Relaxed crystal structures

FeHfN2 (P3m1), relaxed in r2SCAN:
{"group": "P3m1", "cell": {"a": 3.215, "c": 5.305}, "sites": [["Hf", "1a", 0, 0, 0], ["N", "1b", "1/3", "2/3", 0.1924], ["Fe", "1b", "1/3", "2/3", 0.5472], ["N", "1c", "2/3", "1/3", 0.7492]]}

CaHf3N5 (Cmcm), relaxed in r2SCAN:
{"group": "Cmcm", "cell": {"a": 3.173, "b": 10.619, "c": 13.675}, "sites": [["Ca", "4c", 0, 0.5169, 0.25], ["Hf", "4a", 0, 0, 0], ["Hf", "8f", 0, 0.2669, 0.1118], ["N", "4c", 0, 0.1883, 0.25], ["N", "8f", 0, 0.3658, 0.5466], ["N", "8f", 0, 0.1043, 0.635]]}

HfNbN2 (P-3m1), relaxed in PBEsol:
{"group": "P-3m1", "cell": {"a": 3.117, "c": 10.601}, "sites": [["Nb", "2d", "1/3", "2/3", 0.1109], ["Hf", "2d", "1/3", "2/3", 0.3784], ["N", "1a", 0, 0, 0], ["N", "2d", "2/3", "1/3", 0.2434], ["N", "1b", 0, 0, 0.5]]}

HfNbN2 (R-3m), relaxed in PBEsol:
{"group": "R-3m", "cell": {"a": 3.057, "c": 32.34}, "sites": [["Nb", "6c", 0, 0, 0.3757], ["Hf", "6c", 0, 0, 0.2072], ["N", "3a", 0, 0, 0], ["N", "6c", 0, 0, 0.0828], ["N", "3b", 0, 0, 0.5]]}

Ce2Hf5N9 (C2/m), relaxed in r2SCAN:
{"group": "C2/m", "cell": {"a": 10.596, "b": 3.203, "c": 12.373, "beta": 103.18}, "sites": [["Ce", "4i", 0.946, 0, 0.2175], ["Hf", "4i", 0.6485, 0, 0.0582], ["Hf", "4i", 0.7316, 0, 0.3749], ["Hf", "2d", 0, 0.5, 0.5], ["N", "2a", 0, 0, 0], ["N", "4i", 0.2947, 0, 0.1006], ["N", "4i", 0.6041, 0, 0.2213], ["N", "4i", 0.3575, 0, 0.3448], ["N", "4i", 0.1201, 0, 0.4442]]}

Eu2Hf7N11 (C2/m), relaxed in r2SCAN:
{"group": "C2/m", "cell": {"a": 10.64, "b": 3.196, "c": 15.311, "beta": 100.31}, "sites": [["Eu", "4i", 0.5799, 0, 0.221], ["Hf", "2a", 0, 0, 0], ["Hf", "4i", 0.293, 0, 0.1014], ["Hf", "4i", 0.3569, 0, 0.3475], ["Hf", "4i", 0.1176, 0, 0.4474], ["N", "4i", 0.2465, 0, 0.2271], ["N", "4i", 0.6448, 0, 0.0452], ["N", "4i", 0.9274, 0, 0.1228], ["N", "4i", 0.9848, 0, 0.3313], ["N", "4i", 0.7445, 0, 0.4125], ["N", "2d", 0, 0.5, 0.5]]}

Eu4Hf13N21 (C2/m), relaxed in PBEsol:
{"group": "C2/m", "cell": {"a": 10.578, "b": 3.179, "c": 28.416, "beta": 95.53}, "sites": [["Eu", "4i", 0.5076, 0, 0.1179], ["Eu", "4i", 0.6142, 0, 0.3528], ["Hf", "2a", 0, 0, 0], ["Hf", "4i", 0.7472, 0, 0.0531], ["Hf", "4i", 0.7804, 0, 0.1834], ["Hf", "4i", 0.0604, 0, 0.2366], ["Hf", "4i", 0.3412, 0, 0.2897], ["Hf", "4i", 0.3759, 0, 0.42], ["Hf", "4i", 0.1244, 0, 0.4722], ["N", "4i", 0.8482, 0, 0.1186], ["N", "4i", 0.2768, 0, 0.3563], ["N", "4i", 0.3723, 0, 0.0234], ["N", "4i", 0.1201, 0, 0.0656], ["N", "4i", 0.1474, 0, 0.1717], ["N", "4i", 0.4207, 0, 0.2142], ["N", "4i", 0.7002, 0, 0.2613], ["N", "4i", 0.9751, 0, 0.3029], ["N", "4i", 0.0056, 0, 0.4102], ["N", "4i", 0.7555, 0, 0.4538], ["N", "2d", 0, 0.5, 0.5]]}

Eu4Hf13N21 (C2/m), relaxed in r2SCAN:
{"group": "C2/m", "cell": {"a": 10.639, "b": 3.196, "c": 28.764, "beta": 95.5}, "sites": [["Eu", "4i", 0.5072, 0, 0.117], ["Eu", "4i", 0.6133, 0, 0.3519], ["Hf", "2a", 0, 0, 0], ["Hf", "4i", 0.7474, 0, 0.0534], ["Hf", "4i", 0.7791, 0, 0.1829], ["Hf", "4i", 0.059, 0, 0.2364], ["Hf", "4i", 0.3403, 0, 0.2896], ["Hf", "4i", 0.3754, 0, 0.4193], ["Hf", "4i", 0.1243, 0, 0.4721], ["N", "4i", 0.8458, 0, 0.1186], ["N", "4i", 0.2779, 0, 0.3566], ["N", "4i", 0.3729, 0, 0.0235], ["N", "4i", 0.1207, 0, 0.0648], ["N", "4i", 0.1475, 0, 0.1726], ["N", "4i", 0.4196, 0, 0.2147], ["N", "4i", 0.6985, 0, 0.2617], ["N", "4i", 0.9727, 0, 0.3022], ["N", "4i", 0.0043, 0, 0.4112], ["N", "4i", 0.7542, 0, 0.4543], ["N", "2d", 0, 0.5, 0.5]]}

Eu4Hf13N21 (P3), relaxed in r2SCAN:
{"group": "P3", "cell": {"a": 8.553, "c": 8.406}, "sites": [["Eu", "1a", 0, 0, 0], ["Eu", "3d", 0.8911, 0.5683, 0.0071], ["Hf", "3d", 0.8035, 0.7506, 0.3338], ["Hf", "3d", 0.5184, 0.9093, 0.3365], ["Hf", "1b", "1/3", "2/3", 0.6951], ["Hf", "3d", 0.4745, 0.098, 0.6595], ["Hf", "3d", 0.1894, 0.2404, 0.6643], ["N", "1b", "1/3", "2/3", 0.2451], ["N", "3d", 0.4587, 0.0724, 0.1958], ["N", "3d", 0.1979, 0.2338, 0.2106], ["N", "1a", 0, 0, 0.5024], ["N", "3d", 0.1312, 0.4238, 0.5074], ["N", "3d", 0.8676, 0.5877, 0.5127], ["N", "1c", "2/3", "1/3", 0.8039], ["N", "3d", 0.8225, 0.762, 0.7985], ["N", "3d", 0.5269, 0.9121, 0.7849]]}
